Relaxed point defects in Cu2ZnIn2S5 (C2221)

Each is one defect in a periodic cell, named by the atoms that it adds and removes. Nearby atoms may have rearranged, and its site needn't be the most stable one. Unless it was free, the lattice is the bulk crystal's, which may come from another functional.

Zn in place of one Cu atom (Cu35In36S90Zn19, charge +1), relaxed in r2SCAN:
180
Lattice="13.8324 8.2489 0 13.8324 -8.2489 0 0 0 -16.4637" pbc="T T T"
In 12.434 -5.496 -16.461
Cu 18.036 -5.507 -16.462
In 9.636 -2.748 -16.461
Cu 15.222 -2.766 -16.447
Zn 20.777 2.776 -16.438
S 16.629 -4.137 -15.248
S 2.802 -1.375 -15.247
S 16.614 1.39 -15.21
S 5.601 1.451 -15.165
S 19.434 4.21 -15.169
S 13.829 -7.035 -15.096
S 13.823 -1.537 -15.099
S 19.439 -1.323 -15.142
S 13.837 3.965 -15.089
S 8.237 -1.296 -15.019
S 22.074 1.448 -15.02
S 8.233 4.205 -15.018
S 11.029 -4.126 -14.937
S 24.868 -1.381 -14.933
S 11.029 1.379 -14.931
Cu 9.633 -5.5 -13.715
In 15.217 -5.512 -13.711
Cu 12.427 -2.755 -13.715
In 17.991 -2.791 -13.685
Zn 6.929 -2.74 -13.714
In 4.199 0 -13.718
Cu 9.629 0 -13.716
In 15.189 -0.036 -13.683
Zn 20.779 0.027 -13.694
Cu 26.265 -0.002 -13.718
Zn 6.92 2.745 -13.722
Cu 12.432 2.752 -13.718
In 18.064 2.787 -13.683
Cu 9.63 5.499 -13.718
In 15.227 5.511 -13.722
S 11.031 -1.374 -12.502
S 24.865 1.373 -12.503
S 11.03 4.124 -12.502
S 8.235 -4.202 -12.423
S 22.067 -1.448 -12.425
S 8.233 1.299 -12.422
S 19.438 -4.2 -12.273
S 13.832 -3.966 -12.346
S 5.598 -1.451 -12.274
S 19.432 1.295 -12.264
S 13.831 1.536 -12.344
S 13.833 7.035 -12.344
S 16.636 -1.369 -12.175
S 2.804 1.378 -12.193
S 16.625 4.127 -12.19
In 12.429 -5.499 -10.971
Cu 18.038 -5.499 -10.974
Cu 15.229 -2.755 -10.968
In 9.634 -2.749 -10.972
Zn 20.752 -2.746 -10.972
Cu 1.403 0.002 -10.975
Zn 6.915 0 -10.974
In 12.421 -0.001 -10.966
Cu 18.039 0.002 -10.959
In 23.474 0.002 -10.971
In 9.632 2.75 -10.975
Cu 15.23 2.75 -10.969
Zn 20.758 2.754 -10.967
In 12.431 5.501 -10.975
Cu 18.036 5.499 -10.974
S 16.634 -4.128 -9.758
S 2.803 -1.375 -9.761
S 16.631 1.375 -9.756
S 19.434 -1.302 -9.675
S 5.599 1.451 -9.677
S 19.432 4.2 -9.678
S 13.832 -7.031 -9.605
S 13.83 -1.531 -9.604
S 13.832 3.971 -9.603
S 8.234 -1.298 -9.529
S 22.069 1.449 -9.528
S 8.233 4.202 -9.53
S 11.03 -4.125 -9.447
S 24.864 -1.377 -9.446
S 11.029 1.379 -9.444
Cu 9.629 -5.499 -8.23
In 15.232 -5.504 -8.231
Cu 12.433 -2.753 -8.231
In 18.029 -2.754 -8.231
Zn 6.918 -2.748 -8.231
In 4.198 0.001 -8.232
Cu 9.628 0 -8.231
In 15.229 0 -8.232
Zn 20.752 0 -8.231
Cu 26.265 -0.001 -8.231
Zn 6.918 2.749 -8.231
Cu 12.433 2.752 -8.231
In 18.029 2.755 -8.232
Cu 9.629 5.499 -8.232
In 15.233 5.504 -8.232
S 11.029 -1.378 -7.018
S 24.864 1.376 -7.017
S 11.03 4.125 -7.016
S 8.233 -4.202 -6.934
S 13.832 -3.971 -6.86
S 22.069 -1.449 -6.935
S 8.235 1.299 -6.933
S 13.831 1.531 -6.86
S 13.832 7.031 -6.858
S 19.431 -4.2 -6.785
S 5.598 -1.45 -6.786
S 19.433 1.302 -6.789
S 16.632 -1.375 -6.707
S 2.803 1.376 -6.702
S 16.635 4.128 -6.704
In 12.431 -5.501 -5.488
Cu 18.036 -5.498 -5.488
Cu 15.23 -2.752 -5.496
Zn 20.758 -2.754 -5.496
In 9.632 -2.749 -5.489
Cu 1.403 -0.004 -5.49
Zn 6.915 0.001 -5.489
In 12.422 0.001 -5.497
Cu 18.038 -0.001 -5.504
In 23.474 -0.002 -5.492
Zn 20.752 2.746 -5.492
In 9.635 2.75 -5.49
Cu 15.23 2.753 -5.497
In 12.43 5.498 -5.491
Cu 18.038 5.5 -5.489
S 16.625 -4.127 -4.273
S 2.804 -1.378 -4.27
S 16.636 1.369 -4.287
S 19.432 -1.295 -4.199
S 5.598 1.451 -4.189
S 19.438 4.2 -4.191
S 13.833 -7.036 -4.119
S 13.832 -1.536 -4.12
S 13.833 3.966 -4.117
S 11.031 -4.124 -3.962
S 24.866 -1.374 -3.96
S 8.233 -1.298 -4.041
S 11.032 1.375 -3.961
S 22.067 1.45 -4.038
S 8.235 4.203 -4.04
In 18.063 -2.786 -2.78
In 15.19 0.035 -2.779
Zn 20.778 -0.023 -2.771
In 17.991 2.791 -2.777
In 15.218 5.512 -2.751
Cu 9.631 -5.498 -2.745
In 15.226 -5.512 -2.741
Cu 12.431 -2.752 -2.746
Zn 6.921 -2.744 -2.741
In 4.199 0.001 -2.745
Cu 9.629 0.001 -2.747
Cu 26.266 0.001 -2.745
Zn 6.928 2.741 -2.749
Cu 12.429 2.755 -2.747
Cu 9.633 5.5 -2.747
S 11.029 -1.378 -1.533
S 24.869 1.381 -1.531
S 11.03 4.127 -1.527
S 8.233 -4.205 -1.446
S 13.835 -3.966 -1.375
S 22.073 -1.447 -1.443
S 8.237 1.297 -1.443
S 13.823 1.536 -1.363
S 13.829 7.034 -1.367
S 19.433 -4.209 -1.294
S 5.6 -1.45 -1.299
S 16.613 -1.392 -1.251
S 19.438 1.322 -1.321
S 2.802 1.375 -1.215
S 16.629 4.137 -1.214
Zn 20.777 -2.776 -0.027
Cu 1.402 -0.001 0
Zn 6.915 0 0
In 12.411 0 0
Zn 18.023 -0.002 0.001
In 23.491 0 0
In 9.636 2.749 -0.002
Cu 15.228 2.758 -0.012
In 12.435 5.494 -0.001
Cu 18.036 5.507 -0.001

Cu in place of one Zn atom (Cu37In36S90Zn17, charge -1), relaxed in r2SCAN:
180
Lattice="13.8324 8.2489 0 13.8324 -8.2489 0 0 0 -16.4637" pbc="T T T"
In 12.43 -5.491 -16.46
Zn 20.753 -2.76 -16.46
Cu 6.917 0.009 -16.461
Cu 18.046 -5.5 -16.443
In 9.59 -2.712 -16.43
S 16.626 -4.117 -15.248
S 2.819 -1.373 -15.249
S 19.432 -1.301 -15.165
S 5.624 1.449 -15.195
S 16.635 1.373 -15.245
S 19.435 4.203 -15.167
S 13.84 -7.028 -15.099
S 13.828 -1.525 -15.096
S 13.838 3.973 -15.088
S 8.208 -1.269 -15.023
S 22.068 1.449 -15.018
S 8.239 4.195 -15.018
S 11.032 -4.122 -14.942
S 24.87 -1.373 -14.938
S 11.024 1.385 -14.941
In 4.245 0.035 -13.757
Cu 9.634 -5.498 -13.722
In 15.243 -5.506 -13.718
Cu 12.433 -2.75 -13.723
In 18.031 -2.757 -13.72
Zn 6.948 -2.721 -13.736
Cu 9.621 -0.014 -13.735
In 15.23 0 -13.724
Zn 20.75 0 -13.719
Cu 26.273 0.004 -13.725
Zn 6.888 2.732 -13.745
Cu 12.43 2.75 -13.727
In 18.039 2.758 -13.726
Cu 9.631 5.498 -13.727
In 15.249 5.513 -13.73
S 11.034 -1.372 -12.504
S 24.869 1.374 -12.504
S 11.031 4.124 -12.504
S 8.236 -4.206 -12.419
S 13.836 -3.969 -12.351
S 22.071 -1.452 -12.422
S 8.232 1.296 -12.426
S 19.431 -4.195 -12.268
S 5.595 -1.449 -12.279
S 19.431 1.299 -12.272
S 13.83 1.531 -12.349
S 13.834 7.03 -12.35
S 16.632 -1.373 -12.195
S 2.802 1.366 -12.197
S 16.633 4.124 -12.195
In 12.437 -5.497 -10.98
Cu 18.034 -5.504 -10.982
Cu 15.234 -2.752 -10.978
Zn 20.747 -2.75 -10.977
In 9.635 -2.75 -10.985
Cu 1.403 -0.004 -10.98
Zn 6.912 -0.004 -10.984
In 12.432 -0.003 -10.976
Cu 18.035 -0.001 -10.977
In 23.471 0 -10.978
In 9.626 2.742 -10.985
Cu 15.232 2.748 -10.981
Zn 20.751 2.751 -10.977
In 12.434 5.497 -10.984
Cu 18.037 5.501 -10.984
S 16.634 -4.129 -9.76
S 2.802 -1.379 -9.76
S 16.633 1.374 -9.761
S 19.431 -1.298 -9.675
S 5.6 1.451 -9.676
S 19.431 4.2 -9.679
S 13.833 -7.032 -9.607
S 13.836 -1.532 -9.603
S 13.835 3.97 -9.606
S 11.035 -4.125 -9.453
S 24.868 -1.377 -9.451
S 8.237 -1.3 -9.53
S 11.034 1.377 -9.451
S 22.069 1.449 -9.528
S 8.237 4.203 -9.53
Cu 9.634 -5.499 -8.233
In 15.232 -5.503 -8.234
Zn 6.921 -2.75 -8.232
Cu 12.435 -2.752 -8.231
In 18.028 -2.753 -8.233
In 4.199 0 -8.233
Cu 9.633 0 -8.232
In 15.234 -0.001 -8.233
Zn 20.751 0 -8.231
Cu 26.268 -0.001 -8.233
Zn 6.921 2.75 -8.232
Cu 12.435 2.751 -8.234
In 18.028 2.753 -8.233
Cu 9.634 5.499 -8.232
In 15.233 5.501 -8.232
S 11.034 -1.378 -7.014
S 24.869 1.375 -7.014
S 11.035 4.124 -7.012
S 8.237 -4.204 -6.935
S 13.835 -3.971 -6.86
S 22.069 -1.45 -6.936
S 8.237 1.299 -6.934
S 13.836 1.531 -6.863
S 13.833 7.03 -6.859
S 19.43 -4.2 -6.786
S 5.599 -1.451 -6.789
S 19.43 1.3 -6.789
S 16.634 -1.374 -6.704
S 2.801 1.377 -6.706
S 16.633 4.128 -6.704
In 12.434 -5.498 -5.482
Cu 18.037 -5.502 -5.482
Cu 15.232 -2.751 -5.486
Zn 20.751 -2.751 -5.488
In 9.626 -2.743 -5.48
Cu 1.402 0 -5.488
Zn 6.912 0.004 -5.481
In 12.432 0.002 -5.489
Cu 18.036 0.001 -5.488
In 23.471 -0.001 -5.487
In 9.634 2.749 -5.48
Cu 15.234 2.749 -5.489
Zn 20.747 2.75 -5.487
In 12.437 5.495 -5.485
Cu 18.033 5.504 -5.483
S 16.633 -4.124 -4.271
S 2.802 -1.366 -4.268
S 16.632 1.373 -4.27
S 19.432 -1.298 -4.192
S 5.595 1.449 -4.186
S 19.431 4.196 -4.196
S 13.834 -7.031 -4.116
S 13.83 -1.532 -4.117
S 13.836 3.967 -4.115
S 11.031 -4.124 -3.961
S 24.869 -1.375 -3.961
S 8.232 -1.297 -4.039
S 11.035 1.372 -3.962
S 22.071 1.451 -4.043
S 8.237 4.207 -4.047
Cu 9.631 -5.497 -2.738
In 15.249 -5.514 -2.736
Cu 12.43 -2.75 -2.738
In 18.038 -2.757 -2.74
Zn 6.887 -2.73 -2.718
In 4.245 -0.036 -2.707
Cu 9.622 0.012 -2.73
In 15.229 0 -2.742
Zn 20.75 0.001 -2.744
Cu 26.273 -0.005 -2.74
Zn 6.948 2.723 -2.729
Cu 12.433 2.748 -2.742
In 18.031 2.757 -2.745
Cu 9.634 5.498 -2.743
In 15.243 5.504 -2.748
S 11.024 -1.385 -1.525
S 24.87 1.373 -1.528
S 11.033 4.122 -1.523
S 8.239 -4.195 -1.447
S 13.838 -3.974 -1.378
S 22.068 -1.45 -1.447
S 8.21 1.271 -1.443
S 13.828 1.524 -1.369
S 13.84 7.027 -1.367
S 19.435 -4.203 -1.299
S 5.627 -1.444 -1.268
S 19.431 1.301 -1.3
S 16.634 -1.373 -1.22
S 2.818 1.374 -1.216
S 16.627 4.118 -1.216
Cu 15.227 -2.745 -0.004
Cu 1.417 -0.001 -0.002
In 12.407 0 -0.001
Cu 18.037 0 -0.001
In 23.47 0 -0.001
In 9.591 2.713 -0.035
Cu 15.228 2.744 0
Zn 20.754 2.759 -0.005
In 12.431 5.491 -0.005
Cu 18.049 5.502 -0.024

One Cu vacancy (Cu35In36S90Zn18, charge -1), relaxed in r2SCAN:
179
Lattice="13.8324 8.2489 0 13.8324 -8.2489 0 0 0 -16.4637" pbc="T T T"
In 12.434 -0.003 -16.461
Cu 18.036 -0.002 -16.461
In 23.488 -0.001 -16.462
In 9.637 2.751 -16.461
Cu 15.23 2.763 -16.457
In 12.46 -5.529 -16.433
Cu 18.027 5.513 -16.43
S 2.794 -1.357 -15.269
S 16.633 -4.139 -15.245
S 19.429 -1.304 -15.16
S 5.594 1.447 -15.16
S 16.632 1.375 -15.246
S 19.438 4.192 -15.164
S 13.842 -7.055 -15.116
S 13.836 -1.537 -15.092
S 13.826 3.978 -15.083
S 8.234 -1.3 -15.019
S 22.068 1.445 -15.02
S 8.232 4.198 -15.012
S 11.029 -4.127 -14.94
S 24.868 -1.384 -14.935
S 11.031 1.371 -14.933
In 15.201 -5.546 -13.753
In 15.265 5.533 -13.761
Cu 9.629 -5.501 -13.721
Cu 12.438 -2.762 -13.72
In 18.017 -2.765 -13.724
Zn 6.912 -2.747 -13.718
In 4.168 -0.03 -13.748
Cu 9.629 -0.004 -13.718
In 15.234 -0.002 -13.721
Zn 20.749 0 -13.72
Cu 26.276 0.028 -13.741
Zn 6.908 2.742 -13.723
Cu 12.433 2.753 -13.72
In 18.021 2.761 -13.717
Cu 9.63 5.5 -13.72
S 11.034 -1.381 -12.503
S 24.859 1.373 -12.499
S 11.03 4.123 -12.5
S 8.232 -4.202 -12.42
S 13.845 -3.977 -12.35
S 22.065 -1.451 -12.417
S 8.235 1.299 -12.418
S 13.831 7.029 -12.358
S 19.433 -4.2 -12.272
S 5.599 -1.445 -12.275
S 19.428 1.302 -12.276
S 13.831 1.529 -12.346
S 16.634 -1.374 -12.19
S 2.807 1.379 -12.202
S 16.621 4.129 -12.194
In 12.44 -5.5 -10.986
Cu 18.036 -5.502 -10.98
In 9.634 -2.753 -10.976
Cu 15.234 -2.757 -10.976
Zn 20.745 -2.751 -10.976
Cu 1.402 -0.001 -10.991
Zn 6.91 -0.002 -10.979
In 12.433 -0.004 -10.977
Cu 18.037 0 -10.976
In 23.469 0 -10.972
In 9.637 2.749 -10.975
Cu 15.231 2.749 -10.976
Zn 20.746 2.749 -10.975
In 12.445 5.504 -10.988
Cu 18.033 5.501 -10.984
S 16.633 -4.131 -9.756
S 2.798 -1.376 -9.761
S 16.632 1.371 -9.758
S 19.428 -1.302 -9.674
S 5.597 1.448 -9.675
S 19.428 4.201 -9.678
S 13.833 -7.035 -9.606
S 13.832 -1.535 -9.603
S 13.831 3.967 -9.602
S 11.033 -4.129 -9.452
S 8.234 -1.299 -9.529
S 22.064 1.45 -9.526
S 8.233 4.199 -9.527
S 24.866 -1.381 -9.45
S 11.033 1.371 -9.447
Cu 9.631 -5.5 -8.229
In 15.229 -5.507 -8.229
Cu 12.432 -2.755 -8.23
In 18.026 -2.756 -8.228
Zn 6.915 -2.749 -8.231
In 4.191 -0.002 -8.23
Cu 9.63 -0.002 -8.229
In 15.231 -0.003 -8.23
Zn 20.747 -0.001 -8.231
Cu 26.265 -0.003 -8.229
Zn 6.915 2.747 -8.231
Cu 12.433 2.749 -8.229
In 18.026 2.752 -8.232
Cu 9.631 5.497 -8.23
In 15.229 5.502 -8.23
S 11.033 -1.375 -7.012
S 24.867 1.377 -7.01
S 11.034 4.125 -7.008
S 8.232 -4.201 -6.933
S 13.831 -3.973 -6.858
S 22.064 -1.452 -6.935
S 8.234 1.297 -6.932
S 13.833 1.529 -6.856
S 13.833 7.029 -6.853
S 19.428 -4.205 -6.783
S 5.597 -1.452 -6.786
S 19.427 1.298 -6.786
S 16.632 -1.376 -6.701
S 2.798 1.372 -6.697
S 16.633 4.127 -6.703
In 12.444 -5.509 -5.471
Cu 18.033 -5.503 -5.475
In 9.636 -2.753 -5.484
Cu 15.23 -2.756 -5.484
Zn 20.746 -2.751 -5.487
Cu 1.401 -0.006 -5.469
Zn 6.91 0 -5.483
In 12.433 -0.002 -5.482
Cu 18.037 -0.003 -5.483
In 23.469 -0.003 -5.487
In 9.634 2.75 -5.484
Zn 20.745 2.748 -5.486
Cu 15.234 2.75 -5.484
In 12.439 5.495 -5.472
Cu 18.035 5.499 -5.48
S 16.621 -4.133 -4.264
S 2.806 -1.384 -4.257
S 16.633 1.37 -4.269
S 19.429 -1.306 -4.184
S 5.599 1.441 -4.185
S 19.432 4.196 -4.188
S 13.831 -7.034 -4.102
S 13.83 -1.535 -4.113
S 13.844 3.971 -4.109
S 11.029 -4.127 -3.96
S 24.86 -1.376 -3.961
S 8.234 -1.301 -4.042
S 11.033 1.376 -3.957
S 22.065 1.449 -4.043
S 8.233 4.201 -4.041
Cu 9.629 -5.502 -2.739
In 15.265 -5.538 -2.699
Cu 12.433 -2.759 -2.739
In 18.022 -2.766 -2.742
Zn 6.906 -2.743 -2.738
In 4.168 0.026 -2.712
Cu 9.629 0 -2.741
In 15.233 -0.004 -2.738
Zn 20.749 -0.001 -2.741
Cu 26.276 -0.031 -2.718
Zn 6.913 2.745 -2.744
Cu 12.438 2.755 -2.738
In 18.016 2.761 -2.736
Cu 9.63 5.499 -2.738
In 15.2 5.541 -2.707
S 11.032 -1.376 -1.526
S 24.867 1.381 -1.525
S 11.029 4.122 -1.52
S 8.231 -4.2 -1.449
S 13.827 -3.984 -1.376
S 22.068 -1.447 -1.441
S 8.234 1.298 -1.442
S 13.836 1.531 -1.366
S 19.439 -4.196 -1.297
S 5.593 -1.45 -1.3
S 19.428 1.3 -1.301
S 13.841 7.05 -1.344
S 16.632 -1.379 -1.212
S 2.795 1.354 -1.19
S 16.632 4.135 -1.214
Cu 18.03 -5.516 -0.029
In 9.636 -2.755 0.002
Cu 15.23 -2.77 -0.002
Zn 20.751 -2.749 0.001
Zn 6.902 -0.001 0.001
Zn 20.75 2.747 0
In 12.46 5.525 -0.026
